Relaxed structures from a DFT study of a vacancy of W in free-standing monolayer WSe2 (2H) under 2% biaxial compression

They can include metastable forms and reference structures, such as a clean host or a free molecule. Learned potentials proposed many of the starting structures, and made any amorphous part.

A slab (Se72W35, charge +2, net moment 2 μB), relaxed in r2SCAN+rVV10:
107
Lattice="19.3992 0 0 -9.6996 16.8002 0 0 0 19" pbc="T T F"
Se 3.205 1.863 7.822
Se 6.463 1.871 7.801
Se 9.7 1.872 7.795
Se 12.937 1.871 7.804
Se 16.192 1.864 7.822
Se -1.61 4.688 7.809
Se 1.608 4.687 7.807
Se 4.846 4.668 7.81
Se 8.083 4.67 7.804
Se 11.318 4.669 7.806
Se 14.553 4.668 7.813
Se -3.234 7.466 7.815
Se -0.001 7.47 7.819
Se 3.232 7.466 7.812
Se 6.467 7.464 7.802
Se 9.7 7.466 7.805
Se 12.933 7.465 7.805
Se -4.848 10.26 7.806
Se -1.616 10.263 7.805
Se 1.614 10.263 7.803
Se 4.847 10.26 7.803
Se 8.083 10.264 7.801
Se 11.317 10.264 7.802
Se -6.437 13.049 7.777
Se 6.436 13.049 7.774
Se -3.225 13.06 7.8
Se -0.001 13.062 7.796
Se 3.223 13.059 7.798
Se 9.7 13.082 7.795
Se -4.829 15.854 7.777
Se -1.613 15.867 7.797
Se 1.612 15.867 7.797
Se 4.827 15.853 7.776
Se 8.084 15.864 7.843
Se -8.094 15.867 7.853
Se -0.001 1.785 7.965
W 6.466 0.001 9.487
W 9.7 0.007 9.488
W 12.933 0 9.488
W 4.842 2.796 9.498
W 8.084 2.799 9.491
W 11.315 2.798 9.493
W 14.557 2.796 9.501
W -1.618 2.854 9.523
W 1.619 2.854 9.523
W -3.233 5.6 9.509
W 0 5.604 9.516
W 3.232 5.599 9.506
W 6.465 5.602 9.497
W 9.7 5.6 9.495
W 12.934 5.602 9.5
W -1.619 8.406 9.505
W 1.619 8.405 9.503
W 4.856 8.397 9.498
W 8.081 8.401 9.495
W 11.318 8.401 9.496
W 14.543 8.398 9.501
W -6.469 11.203 9.493
W -3.231 11.197 9.495
W 0 11.2 9.496
W 3.23 11.196 9.493
W 6.468 11.202 9.49
W 9.699 11.21 9.488
W -8.038 13.974 9.474
W -4.848 14 9.486
W -1.611 13.999 9.489
W 1.61 13.999 9.489
W 4.847 13.999 9.484
W 8.037 13.972 9.473
W -6.418 16.776 9.491
W 6.417 16.776 9.489
Se -8.125 15.902 11.069
Se 8.13 15.903 11.06
Se 16.177 1.849 11.187
Se 0.001 1.887 11.181
Se 3.223 1.851 11.186
Se 6.469 1.864 11.182
Se 9.699 1.867 11.185
Se 12.929 1.864 11.184
Se -1.618 4.701 11.226
Se 1.619 4.701 11.225
Se 4.854 4.665 11.191
Se 8.084 4.665 11.185
Se 11.314 4.665 11.186
Se 14.546 4.665 11.194
Se -3.239 7.474 11.196
Se 0 7.483 11.199
Se 3.239 7.473 11.193
Se 6.471 7.467 11.191
Se 9.699 7.467 11.186
Se 12.928 7.467 11.194
Se -4.851 10.269 11.187
Se -1.616 10.274 11.192
Se 1.617 10.273 11.191
Se 4.851 10.268 11.184
Se 8.085 10.271 11.181
Se 11.313 10.272 11.183
Se -6.449 13.065 11.194
Se -3.227 13.067 11.179
Se 0 13.069 11.185
Se 3.227 13.065 11.178
Se 6.447 13.063 11.191
Se 9.698 13.099 11.161
Se 4.827 15.849 11.194
Se -4.825 15.851 11.195
Se -1.613 15.868 11.178
Se 1.613 15.867 11.178

A slab (Se72W35, charge +2), relaxed in r2SCAN+rVV10:
107
Lattice="19.3992 0 0 -9.6996 16.8002 0 0 0 19" pbc="T T F"
Se 6.41 13.004 7.745
Se 8.048 15.756 7.74
Se 16.241 1.85 7.826
Se 3.209 1.887 7.84
Se 6.463 1.874 7.815
Se 9.708 1.87 7.802
Se 12.959 1.866 7.803
Se -1.589 4.676 7.84
Se 1.623 4.71 7.822
Se 4.855 4.674 7.822
Se 8.093 4.666 7.812
Se 11.334 4.662 7.811
Se 14.576 4.657 7.822
Se -3.231 7.466 7.826
Se -0.005 7.475 7.832
Se 3.232 7.472 7.821
Se 6.471 7.459 7.805
Se 9.71 7.457 7.81
Se 12.942 7.457 7.814
Se 4.836 10.246 7.8
Se 8.083 10.245 7.797
Se -4.861 10.27 7.82
Se -1.63 10.27 7.815
Se 1.6 10.264 7.807
Se 11.321 10.257 7.808
Se -6.471 13.081 7.791
Se -3.251 13.074 7.815
Se -0.02 13.067 7.802
Se 3.205 13.053 7.79
Se 9.694 13.057 7.785
Se 4.833 15.843 7.767
Se -4.878 15.869 7.794
Se -1.635 15.874 7.809
Se 1.606 15.866 7.795
Se -8.229 15.937 7.939
Se 0.062 1.796 8.004
W 8.007 13.921 9.439
W 3.25 0.013 9.513
W 6.44 0.008 9.501
W 9.697 0.006 9.492
W -1.564 2.824 9.548
W 4.851 2.808 9.516
W 8.092 2.796 9.5
W 11.333 2.791 9.495
W 14.587 2.778 9.501
W -3.223 5.599 9.523
W 0.014 5.615 9.536
W 3.245 5.614 9.52
W 6.476 5.604 9.506
W 9.713 5.593 9.501
W 12.949 5.59 9.507
W -1.624 8.412 9.517
W 1.616 8.413 9.512
W 4.859 8.395 9.502
W 8.085 8.39 9.497
W 11.324 8.395 9.503
W 14.543 8.4 9.511
W -3.246 11.207 9.506
W -0.011 11.206 9.502
W 3.221 11.194 9.491
W 6.46 11.182 9.482
W 9.693 11.196 9.487
W 12.912 11.22 9.502
W -4.88 14.018 9.502
W -1.629 14.007 9.498
W 1.601 14 9.486
W 4.842 13.98 9.466
W 11.313 13.984 9.491
W 6.47 16.742 9.455
W 3.238 16.792 9.479
W 1.651 2.905 9.562
Se 8.171 15.849 11.001
Se -8.213 15.961 11.069
Se 12.954 1.849 11.18
Se 16.218 1.809 11.176
Se 3.241 1.878 11.218
Se 6.478 1.868 11.195
Se 9.714 1.864 11.189
Se 14.563 4.644 11.2
Se -1.603 4.691 11.236
Se 4.87 4.678 11.205
Se 8.098 4.663 11.193
Se 11.329 4.654 11.192
Se -3.238 7.476 11.208
Se -0.002 7.496 11.212
Se 3.244 7.488 11.203
Se 6.476 7.468 11.198
Se 9.706 7.46 11.191
Se 12.934 7.458 11.201
Se -4.866 10.279 11.194
Se -1.627 10.284 11.201
Se 1.611 10.282 11.196
Se 4.845 10.265 11.182
Se 8.079 10.259 11.181
Se 11.307 10.268 11.188
Se 6.431 13.04 11.18
Se -6.483 13.091 11.21
Se -3.248 13.079 11.189
Se -0.009 13.076 11.188
Se 3.223 13.066 11.171
Se 9.669 13.079 11.162
Se 4.854 15.838 11.162
Se -4.862 15.864 11.214
Se -1.625 15.875 11.184
Se 1.618 15.865 11.177
Se 0.081 1.948 11.26
Se 1.643 4.745 11.258

A slab (Se72W35, net moment 2 μB), relaxed in r2SCAN+rVV10:
107
Lattice="19.3992 0 0 -9.6996 16.8002 0 0 0 19" pbc="T T F"
Se 9.699 1.866 7.746
Se 9.699 7.441 7.743
Se 8.072 10.228 7.724
Se 11.326 10.228 7.724
Se -4.845 10.255 7.736
Se -1.615 10.269 7.748
Se 1.614 10.269 7.749
Se 4.845 10.255 7.737
Se -6.451 13.037 7.69
Se 6.45 13.037 7.69
Se 9.699 12.998 7.673
Se -3.234 13.067 7.731
Se 0 13.071 7.736
Se 3.234 13.067 7.73
Se -8.142 15.817 7.69
Se 8.141 15.817 7.688
Se -4.882 15.869 7.721
Se -1.627 15.873 7.738
Se 1.626 15.873 7.738
Se 4.881 15.869 7.721
Se 3.149 1.873 7.806
Se 6.434 1.87 7.755
Se 12.964 1.87 7.754
Se 16.249 1.873 7.804
Se -1.601 4.689 7.809
Se 1.6 4.688 7.81
Se 4.825 4.656 7.772
Se 8.073 4.654 7.755
Se 11.325 4.654 7.755
Se 14.573 4.657 7.772
Se 6.456 7.444 7.75
Se 12.943 7.444 7.75
Se -3.226 7.471 7.765
Se 0 7.476 7.779
Se 3.226 7.471 7.765
Se -0.001 1.775 8.009
W 9.699 -0.001 9.428
W 8.074 2.787 9.439
W 11.325 2.787 9.439
W 6.457 5.586 9.449
W 9.699 5.583 9.439
W 12.941 5.586 9.448
W 4.853 8.402 9.441
W 8.08 8.379 9.429
W 11.318 8.379 9.429
W 14.546 8.402 9.441
W -3.239 11.205 9.427
W 0 11.214 9.435
W 3.239 11.205 9.427
W 6.469 11.193 9.413
W 9.699 11.166 9.399
W 12.93 11.193 9.412
W 8.096 13.939 9.356
W 11.303 13.938 9.356
W -4.87 13.998 9.404
W -1.621 14.004 9.422
W 1.621 14.004 9.422
W 4.869 13.997 9.404
W -6.518 16.761 9.419
W -3.258 16.796 9.426
W 3.257 16.796 9.425
W 6.518 16.761 9.418
W 4.82 2.788 9.461
W 14.578 2.787 9.46
W -1.58 2.867 9.545
W 1.579 2.867 9.547
W -3.236 5.624 9.472
W 0 5.639 9.502
W 3.236 5.624 9.472
W -1.619 8.421 9.456
W 1.619 8.421 9.456
Se -8.263 15.913 10.941
Se 8.265 15.915 10.939
Se 3.198 1.824 11.148
Se 6.453 1.848 11.128
Se 12.946 1.848 11.128
Se 16.201 1.824 11.147
Se 9.699 1.855 11.124
Se 4.847 4.658 11.149
Se 8.082 4.651 11.13
Se 11.317 4.651 11.13
Se 14.552 4.658 11.149
Se -3.244 7.499 11.148
Se 3.243 7.499 11.148
Se 6.469 7.461 11.129
Se 9.699 7.454 11.122
Se 12.93 7.461 11.129
Se -4.861 10.281 11.117
Se -1.623 10.297 11.13
Se 1.622 10.297 11.13
Se 4.861 10.281 11.117
Se 8.084 10.255 11.104
Se 11.314 10.256 11.104
Se 9.699 13.044 11.068
Se -6.492 13.076 11.095
Se -3.25 13.078 11.104
Se 0 13.083 11.116
Se 3.25 13.078 11.104
Se 6.492 13.076 11.094
Se -4.888 15.849 11.103
Se 4.887 15.849 11.102
Se -1.629 15.866 11.111
Se 1.629 15.866 11.111
Se -1.633 4.747 11.202
Se 1.633 4.748 11.203
Se 0 7.521 11.163
Se 0 2.048 11.327

A slab (Se72W35, net moment 4 μB), relaxed in r2SCAN+rVV10:
107
Lattice="19.3992 0 0 -9.6996 16.8002 0 0 0 19" pbc="T T F"
Se 16.219 1.837 7.838
Se 3.239 1.875 7.81
Se 6.472 1.868 7.811
Se 9.707 1.865 7.81
Se 12.951 1.859 7.812
Se -1.602 4.691 7.793
Se 1.616 4.69 7.794
Se 4.854 4.673 7.812
Se 8.09 4.665 7.811
Se 11.327 4.661 7.813
Se 14.566 4.655 7.813
Se -3.233 7.471 7.813
Se 0.001 7.479 7.813
Se 3.234 7.472 7.81
Se 6.469 7.465 7.81
Se 9.705 7.462 7.811
Se 12.938 7.461 7.81
Se -4.857 10.274 7.812
Se -1.623 10.274 7.81
Se 1.61 10.27 7.809
Se 4.846 10.263 7.809
Se 8.08 10.26 7.812
Se 11.319 10.262 7.811
Se -6.48 13.084 7.803
Se -3.246 13.074 7.814
Se -0.01 13.069 7.809
Se 3.222 13.06 7.812
Se 6.445 13.054 7.792
Se 9.697 13.057 7.808
Se 4.836 15.843 7.791
Se -4.872 15.87 7.803
Se -1.627 15.87 7.812
Se 1.613 15.865 7.812
Se 0.025 1.831 7.89
Se -8.189 15.928 7.881
Se 8.122 15.858 7.881
W 3.233 0.019 9.501
W 6.453 0 9.5
W 9.696 0.001 9.5
W 1.66 2.85 9.502
W 4.858 2.805 9.501
W 8.091 2.798 9.5
W 11.329 2.791 9.5
W 14.574 2.786 9.5
W -1.57 2.856 9.501
W -3.222 5.599 9.501
W 0.002 5.61 9.501
W 3.232 5.609 9.501
W 6.472 5.601 9.5
W 9.707 5.596 9.5
W 12.947 5.593 9.5
W -4.852 8.403 9.5
W -1.619 8.41 9.5
W 1.619 8.408 9.5
W 4.852 8.399 9.5
W 8.085 8.395 9.5
W 11.322 8.394 9.5
W -6.473 11.212 9.5
W -3.24 11.205 9.5
W -0.007 11.204 9.5
W 3.228 11.195 9.5
W 6.459 11.197 9.5
W 9.7 11.191 9.5
W 8.062 13.938 9.498
W -4.869 14.011 9.501
W -1.624 14.004 9.5
W 1.607 13.997 9.5
W 4.843 13.994 9.499
W 11.3 13.991 9.5
W 6.441 16.732 9.499
W 3.24 16.791 9.499
Se 0.027 1.837 11.118
Se -8.189 15.928 11.12
Se 8.127 15.863 11.109
Se 16.219 1.835 11.163
Se 3.24 1.875 11.193
Se 6.472 1.868 11.189
Se 9.707 1.865 11.19
Se 12.951 1.859 11.187
Se -1.602 4.691 11.209
Se 1.617 4.691 11.208
Se 4.854 4.673 11.189
Se 8.09 4.665 11.189
Se 11.327 4.661 11.187
Se 14.565 4.654 11.188
Se -3.233 7.471 11.188
Se 0.001 7.48 11.189
Se 3.235 7.473 11.191
Se 6.47 7.465 11.19
Se 9.704 7.462 11.189
Se 12.938 7.461 11.19
Se -4.857 10.274 11.188
Se -1.623 10.274 11.191
Se 1.611 10.271 11.191
Se 4.846 10.263 11.19
Se 8.08 10.26 11.188
Se 11.318 10.262 11.189
Se -6.48 13.085 11.198
Se -3.245 13.074 11.187
Se -0.009 13.069 11.191
Se 3.223 13.06 11.188
Se 6.446 13.056 11.206
Se 9.695 13.058 11.191
Se 4.836 15.842 11.208
Se -4.871 15.87 11.198
Se -1.626 15.87 11.188
Se 1.613 15.865 11.187

A slab (Se72W35, net moment 6 μB), relaxed in r2SCAN+rVV10:
107
Lattice="19.3992 0 0 -9.6996 16.8002 0 0 0 19" pbc="T T F"
Se 3.219 1.858 7.811
Se 6.461 1.865 7.806
Se 9.7 1.866 7.808
Se 12.935 1.861 7.813
Se 16.175 1.86 7.819
Se -1.612 4.671 7.786
Se 1.601 4.67 7.794
Se 4.845 4.666 7.807
Se 8.081 4.665 7.808
Se 11.316 4.668 7.809
Se 14.554 4.665 7.81
Se -3.234 7.466 7.809
Se 0 7.469 7.811
Se 3.23 7.465 7.806
Se 6.464 7.469 7.807
Se 9.701 7.47 7.809
Se 12.932 7.467 7.808
Se -4.848 10.269 7.808
Se -1.616 10.266 7.806
Se 1.615 10.269 7.806
Se 4.852 10.27 7.808
Se 8.08 10.273 7.811
Se 11.316 10.274 7.808
Se -6.46 13.071 7.794
Se -3.231 13.066 7.807
Se 0.001 13.067 7.806
Se 3.232 13.066 7.814
Se 6.457 13.079 7.793
Se 9.702 13.083 7.815
Se -4.852 15.857 7.796
Se -1.619 15.864 7.807
Se 1.618 15.869 7.811
Se 4.851 15.857 7.787
Se -0.004 1.804 7.879
Se -8.142 15.9 7.877
Se 8.136 15.902 7.883
W 9.695 0 9.497
W -1.627 2.839 9.499
W 1.623 2.826 9.496
W 4.843 2.797 9.495
W 8.08 2.795 9.496
W 11.316 2.801 9.498
W 14.549 2.8 9.499
W -3.22 5.597 9.498
W -0.012 5.597 9.497
W 3.221 5.599 9.495
W 6.464 5.602 9.495
W 9.697 5.602 9.497
W 12.935 5.6 9.498
W -4.852 8.402 9.497
W -1.617 8.401 9.497
W 1.62 8.405 9.497
W 4.845 8.402 9.496
W 8.082 8.401 9.497
W 11.319 8.406 9.497
W -6.463 11.206 9.497
W -3.229 11.201 9.496
W -0.002 11.201 9.497
W 3.233 11.195 9.498
W 6.461 11.216 9.498
W 9.699 11.206 9.498
W -8.059 13.986 9.497
W -4.85 13.997 9.496
W -1.614 13.997 9.497
W 1.614 14.003 9.498
W 4.851 14.01 9.5
W 8.063 13.976 9.499
W -6.445 16.792 9.496
W -3.236 16.796 9.496
W 3.244 16.787 9.5
W 6.425 16.79 9.5
Se -0.002 1.803 11.116
Se -8.141 15.902 11.115
Se 8.135 15.899 11.118
Se 3.22 1.859 11.18
Se 6.46 1.865 11.185
Se 9.698 1.867 11.186
Se 12.934 1.862 11.186
Se 16.176 1.861 11.181
Se -1.611 4.672 11.21
Se 1.602 4.67 11.198
Se 4.845 4.665 11.182
Se 8.079 4.665 11.184
Se 11.315 4.668 11.186
Se 14.554 4.667 11.187
Se -3.234 7.466 11.185
Se 0.001 7.469 11.183
Se 3.23 7.464 11.186
Se 6.463 7.468 11.185
Se 9.7 7.47 11.185
Se 12.932 7.468 11.187
Se -4.848 10.27 11.185
Se -1.616 10.266 11.188
Se 1.615 10.268 11.188
Se 4.852 10.269 11.187
Se 8.081 10.272 11.184
Se 11.316 10.274 11.187
Se -6.459 13.072 11.2
Se -3.231 13.066 11.186
Se 0 13.066 11.188
Se 3.231 13.065 11.183
Se 6.457 13.077 11.205
Se 9.703 13.083 11.181
Se -4.852 15.858 11.195
Se -1.621 15.864 11.186
Se 1.616 15.869 11.186
Se 4.85 15.857 11.214

A slab (Se72W35), relaxed in r2SCAN+rVV10:
107
Lattice="19.3992 0 0 -9.6996 16.8002 0 0 0 19" pbc="T T F"
Se 9.696 13.084 7.649
Se -7.98 15.833 7.602
Se 8 15.837 7.639
Se 9.699 7.461 7.743
Se -4.83 10.244 7.737
Se 4.829 10.244 7.739
Se 8.071 10.259 7.713
Se 11.326 10.259 7.711
Se -6.409 13.03 7.677
Se 6.406 13.03 7.684
Se -3.208 13.053 7.728
Se 0 13.054 7.745
Se 3.209 13.053 7.733
Se -4.816 15.873 7.714
Se -1.607 15.868 7.742
Se 1.609 15.868 7.745
Se 4.82 15.872 7.723
Se 3.174 1.879 7.811
Se 6.452 1.88 7.762
Se 9.701 1.875 7.755
Se 12.95 1.879 7.766
Se 16.229 1.872 7.824
Se 1.595 4.636 7.85
Se 4.832 4.662 7.787
Se 8.077 4.669 7.762
Se 11.324 4.668 7.763
Se 14.569 4.659 7.789
Se -3.219 7.446 7.783
Se 0 7.437 7.803
Se 3.219 7.448 7.783
Se 6.457 7.456 7.756
Se 12.943 7.455 7.756
Se -1.607 10.244 7.761
Se 1.607 10.244 7.762
Se -1.595 4.63 7.854
Se 0.004 1.616 8.102
W -8.041 14.03 9.291
W 8.036 14.024 9.302
W 6.479 0 9.433
W 9.699 0.002 9.438
W 12.919 -0.001 9.437
W 8.082 2.801 9.448
W 11.318 2.8 9.45
W 9.7 5.604 9.445
W -4.849 8.399 9.449
W 8.083 8.409 9.426
W 11.316 8.409 9.424
W -6.459 11.196 9.402
W -3.229 11.195 9.432
W 0 11.197 9.447
W 3.228 11.195 9.435
W 6.458 11.195 9.406
W 9.699 11.225 9.369
W -4.836 13.997 9.393
W -1.611 13.997 9.43
W 1.61 13.997 9.432
W 4.835 13.995 9.401
W -6.437 16.771 9.414
W 6.434 16.768 9.434
W 4.84 2.794 9.474
W 14.56 2.793 9.48
W 0.001 5.602 9.533
W 3.237 5.603 9.493
W 6.464 5.6 9.458
W 12.935 5.6 9.459
W 16.162 5.603 9.495
W -1.616 8.398 9.474
W 1.615 8.398 9.475
W 4.848 8.398 9.45
W -1.588 2.799 9.588
W 1.593 2.803 9.58
Se 8.167 15.947 10.938
Se -8.189 15.962 10.907
Se 9.702 13.156 10.988
Se 6.474 1.854 11.139
Se 9.699 1.864 11.134
Se 12.924 1.854 11.143
Se 8.089 4.669 11.139
Se 11.31 4.67 11.139
Se 6.48 7.481 11.133
Se 9.7 7.485 11.119
Se 12.919 7.482 11.133
Se -4.862 10.283 11.118
Se -1.623 10.281 11.141
Se 1.62 10.28 11.143
Se 4.86 10.281 11.121
Se 8.1 10.302 11.088
Se 11.301 10.303 11.086
Se -6.49 13.095 11.056
Se -3.241 13.07 11.109
Se -0.002 13.07 11.128
Se 3.237 13.067 11.113
Se 6.486 13.089 11.067
Se -4.834 15.843 11.106
Se 4.824 15.84 11.117
Se -1.613 15.861 11.124
Se 1.61 15.86 11.126
Se 3.24 1.818 11.171
Se 16.158 1.821 11.182
Se -1.635 4.704 11.224
Se 1.637 4.702 11.223
Se 4.863 4.663 11.165
Se 14.537 4.665 11.167
Se -3.246 7.486 11.164
Se 0 7.494 11.185
Se 3.246 7.485 11.164
Se 0.004 2.003 11.398

A slab (Se72W35, charge +1, net moment 1 μB), relaxed in r2SCAN+rVV10:
107
Lattice="19.3992 0 0 -9.6996 16.8002 0 0 0 19" pbc="T T F"
Se 6.449 1.877 7.746
Se 9.7 1.874 7.738
Se 12.951 1.876 7.745
Se 9.7 7.456 7.746
Se 8.077 10.247 7.727
Se 11.321 10.248 7.727
Se -4.842 10.251 7.739
Se -1.613 10.256 7.75
Se 1.612 10.256 7.75
Se 4.841 10.25 7.739
Se -6.432 13.034 7.687
Se 6.429 13.031 7.686
Se 9.699 13.046 7.684
Se -3.223 13.058 7.726
Se -0.001 13.061 7.733
Se 3.221 13.057 7.726
Se -8.075 15.821 7.672
Se 8.078 15.82 7.676
Se -4.846 15.864 7.705
Se -1.617 15.87 7.729
Se 1.615 15.87 7.729
Se 4.845 15.863 7.705
Se 3.175 1.881 7.787
Se 16.228 1.878 7.79
Se -1.6 4.667 7.814
Se 1.602 4.671 7.812
Se 4.834 4.666 7.771
Se 8.077 4.667 7.752
Se 11.322 4.667 7.751
Se 14.567 4.664 7.77
Se -3.226 7.461 7.769
Se 0 7.459 7.784
Se 3.226 7.461 7.77
Se 6.46 7.455 7.751
Se 12.939 7.455 7.75
Se 0.004 1.72 8.023
W 8.053 13.972 9.349
W 6.46 0 9.418
W 9.699 0.003 9.421
W 12.938 -0.001 9.417
W 8.079 2.796 9.434
W 11.321 2.796 9.434
W 6.463 5.596 9.449
W 9.7 5.595 9.439
W 12.936 5.596 9.448
W 4.853 8.399 9.445
W 8.081 8.396 9.432
W 11.318 8.396 9.432
W 14.545 8.399 9.444
W -3.234 11.2 9.428
W -0.001 11.204 9.436
W 3.232 11.2 9.428
W 6.467 11.198 9.414
W 9.699 11.202 9.401
W 12.93 11.199 9.414
W -8.058 13.976 9.35
W -4.854 13.999 9.4
W -1.616 14.002 9.419
W 1.614 14.002 9.419
W 4.851 13.997 9.399
W -6.46 16.778 9.408
W 6.46 16.774 9.409
W -1.594 2.833 9.541
W 1.598 2.837 9.536
W 4.835 2.793 9.454
W 14.566 2.791 9.454
W -3.237 5.61 9.474
W 0.001 5.616 9.504
W 3.237 5.611 9.475
W -1.618 8.408 9.46
W 1.617 8.409 9.46
Se -8.213 15.945 10.909
Se 8.208 15.937 10.91
Se 3.224 1.83 11.148
Se 16.176 1.828 11.149
Se 6.467 1.853 11.124
Se 9.7 1.861 11.12
Se 12.933 1.852 11.123
Se 4.857 4.66 11.15
Se 8.086 4.659 11.13
Se 11.314 4.659 11.13
Se 14.543 4.659 11.149
Se 6.473 7.469 11.134
Se 9.7 7.467 11.124
Se 12.926 7.468 11.134
Se -4.859 10.28 11.119
Se -1.621 10.287 11.133
Se 1.62 10.287 11.133
Se 4.857 10.279 11.119
Se 8.089 10.277 11.106
Se 11.31 10.278 11.106
Se -6.475 13.082 11.092
Se -3.24 13.075 11.104
Se -0.001 13.078 11.116
Se 3.238 13.074 11.104
Se 6.472 13.08 11.092
Se 9.698 13.105 11.055
Se -4.853 15.85 11.103
Se 4.851 15.848 11.102
Se -1.62 15.867 11.109
Se 1.619 15.866 11.108
Se -1.633 4.716 11.201
Se 1.633 4.716 11.201
Se -3.244 7.488 11.151
Se 0 7.501 11.166
Se 3.243 7.488 11.152
Se 0.002 1.998 11.328

A slab (Se72W35, charge +1, net moment 3 μB), relaxed in r2SCAN+rVV10:
107
Lattice="19.3992 0 0 -9.6996 16.8002 0 0 0 19" pbc="T T F"
Se 3.187 1.858 7.828
Se 6.452 1.867 7.8
Se 9.699 1.867 7.794
Se 12.947 1.867 7.8
Se 16.213 1.857 7.827
Se -1.607 4.703 7.803
Se 1.607 4.703 7.803
Se 4.839 4.662 7.81
Se 8.079 4.661 7.803
Se 11.32 4.661 7.802
Se 14.56 4.662 7.809
Se -3.233 7.472 7.809
Se 0 7.482 7.815
Se 3.233 7.472 7.809
Se 6.463 7.457 7.801
Se 9.699 7.455 7.799
Se 12.936 7.457 7.8
Se 8.078 10.247 7.795
Se 11.321 10.247 7.795
Se -4.85 10.263 7.797
Se -1.617 10.271 7.8
Se 1.616 10.271 7.8
Se 4.85 10.262 7.798
Se 9.7 13.029 7.772
Se -6.459 13.056 7.774
Se -3.234 13.064 7.796
Se 0 13.068 7.794
Se 3.233 13.064 7.795
Se 6.458 13.054 7.773
Se -8.138 15.859 7.83
Se -4.857 15.857 7.779
Se -1.621 15.869 7.796
Se 1.62 15.868 7.796
Se 4.855 15.856 7.778
Se 8.137 15.859 7.829
Se 0.002 1.813 7.974
W 6.451 -0.001 9.484
W 9.699 0.003 9.484
W 4.834 2.792 9.497
W 8.079 2.792 9.488
W 11.32 2.792 9.488
W 14.566 2.791 9.496
W -1.609 2.879 9.524
W 1.609 2.88 9.524
W -3.231 5.607 9.504
W 0 5.62 9.514
W 3.231 5.607 9.505
W 6.461 5.594 9.495
W 9.7 5.592 9.491
W 12.939 5.593 9.494
W -1.621 8.414 9.499
W 1.62 8.414 9.499
W 4.855 8.401 9.494
W 8.081 8.387 9.49
W 11.318 8.387 9.489
W 14.544 8.401 9.493
W -3.237 11.2 9.488
W 0 11.207 9.49
W 3.236 11.2 9.488
W 6.467 11.198 9.485
W 9.699 11.18 9.481
W 12.931 11.198 9.484
W 8.09 13.947 9.465
W 11.309 13.948 9.466
W -4.86 14.001 9.479
W -1.617 14.001 9.484
W 1.617 14.001 9.484
W 4.859 14 9.479
W -6.465 16.761 9.486
W 3.248 16.798 9.484
W 6.464 16.76 9.484
Se -8.18 15.901 11.064
Se 8.182 15.9 11.06
Se 3.206 1.844 11.177
Se 16.193 1.842 11.176
Se 0 1.925 11.184
Se 6.459 1.859 11.178
Se 9.699 1.862 11.178
Se 12.94 1.859 11.178
Se -1.618 4.72 11.227
Se 1.618 4.72 11.228
Se 4.848 4.661 11.188
Se 8.082 4.658 11.18
Se 11.317 4.658 11.179
Se 14.551 4.66 11.187
Se -3.24 7.482 11.189
Se 0 7.497 11.194
Se 3.239 7.482 11.189
Se 6.468 7.461 11.185
Se 9.7 7.457 11.181
Se 12.931 7.46 11.184
Se -4.855 10.272 11.179
Se -1.619 10.281 11.184
Se 1.619 10.282 11.184
Se 4.854 10.272 11.18
Se 8.081 10.255 11.175
Se 11.318 10.255 11.175
Se 9.699 13.047 11.169
Se -6.471 13.07 11.18
Se -3.238 13.07 11.171
Se 0 13.074 11.178
Se 3.238 13.07 11.171
Se 6.47 13.069 11.18
Se -4.855 15.851 11.183
Se -1.622 15.868 11.171
Se 1.621 15.868 11.171
Se 4.854 15.851 11.182

A slab (Se72W35, charge +1, net moment 3 μB), relaxed in HSE06:
107
Lattice="19.3288 0 0 -9.6644 16.7392 0 0 0 19" pbc="T T F"
Se 3.176 1.852 7.83
Se 6.429 1.86 7.802
Se 9.664 1.86 7.798
Se 12.9 1.86 7.803
Se 16.153 1.852 7.831
Se 4.821 4.646 7.813
Se 8.05 4.644 7.806
Se 11.28 4.644 7.806
Se 14.509 4.646 7.814
Se -1.601 4.687 7.809
Se 1.601 4.688 7.808
Se -3.221 7.446 7.813
Se 3.221 7.445 7.813
Se 6.44 7.429 7.805
Se 9.665 7.427 7.803
Se 12.89 7.43 7.805
Se 0 7.456 7.819
Se -4.832 10.225 7.802
Se -1.611 10.234 7.805
Se 1.611 10.234 7.805
Se 4.832 10.225 7.802
Se 8.048 10.209 7.799
Se 11.281 10.209 7.799
Se -6.436 13.007 7.777
Se -3.222 13.016 7.8
Se 0 13.021 7.798
Se 3.222 13.016 7.799
Se 6.434 13.007 7.777
Se 9.664 12.978 7.776
Se -8.112 15.8 7.83
Se -4.84 15.798 7.782
Se -1.615 15.811 7.799
Se 1.615 15.811 7.799
Se 4.839 15.799 7.783
Se 8.111 15.8 7.83
Se 0 1.807 7.98
W 9.664 0.002 9.483
W 4.817 2.782 9.496
W 8.049 2.782 9.488
W 11.279 2.782 9.488
W 14.512 2.781 9.497
W -1.604 2.869 9.525
W 1.603 2.87 9.524
W -3.218 5.589 9.505
W 0 5.601 9.515
W 3.219 5.588 9.505
W 6.438 5.573 9.494
W 9.665 5.571 9.491
W 12.892 5.573 9.495
W -1.614 8.384 9.5
W 1.615 8.383 9.5
W 4.837 8.37 9.494
W 8.052 8.356 9.49
W 11.277 8.356 9.49
W 14.492 8.371 9.495
W 9.664 11.138 9.481
W -3.225 11.16 9.489
W 0 11.167 9.491
W 3.225 11.159 9.488
W 6.444 11.157 9.485
W 12.885 11.158 9.485
W -4.842 13.95 9.479
W 4.841 13.95 9.479
W 8.062 13.897 9.464
W 11.266 13.897 9.465
W -1.612 13.95 9.484
W 1.612 13.95 9.484
W -6.445 16.699 9.484
W -3.237 16.737 9.483
W 3.236 16.737 9.483
W 6.444 16.699 9.485
Se -8.156 15.844 11.056
Se 8.157 15.845 11.054
Se 3.196 1.837 11.172
Se 16.133 1.837 11.174
Se 0.001 1.921 11.182
Se 6.436 1.851 11.174
Se 9.664 1.855 11.174
Se 12.892 1.852 11.175
Se 4.831 4.643 11.183
Se 8.053 4.64 11.176
Se 11.276 4.64 11.176
Se 14.499 4.644 11.184
Se -1.612 4.704 11.224
Se 1.613 4.704 11.224
Se 6.445 7.433 11.181
Se 9.665 7.429 11.177
Se 12.885 7.433 11.181
Se -3.228 7.456 11.187
Se 0 7.471 11.191
Se 3.228 7.455 11.186
Se -4.837 10.235 11.177
Se -1.613 10.245 11.181
Se 1.613 10.245 11.181
Se 4.837 10.234 11.176
Se 8.052 10.217 11.172
Se 11.277 10.218 11.172
Se -6.448 13.023 11.176
Se -3.227 13.023 11.168
Se 0 13.028 11.174
Se 3.226 13.023 11.168
Se 6.447 13.022 11.175
Se 9.664 12.998 11.164
Se -4.837 15.794 11.178
Se -1.616 15.811 11.167
Se 1.615 15.811 11.167
Se 4.837 15.794 11.178
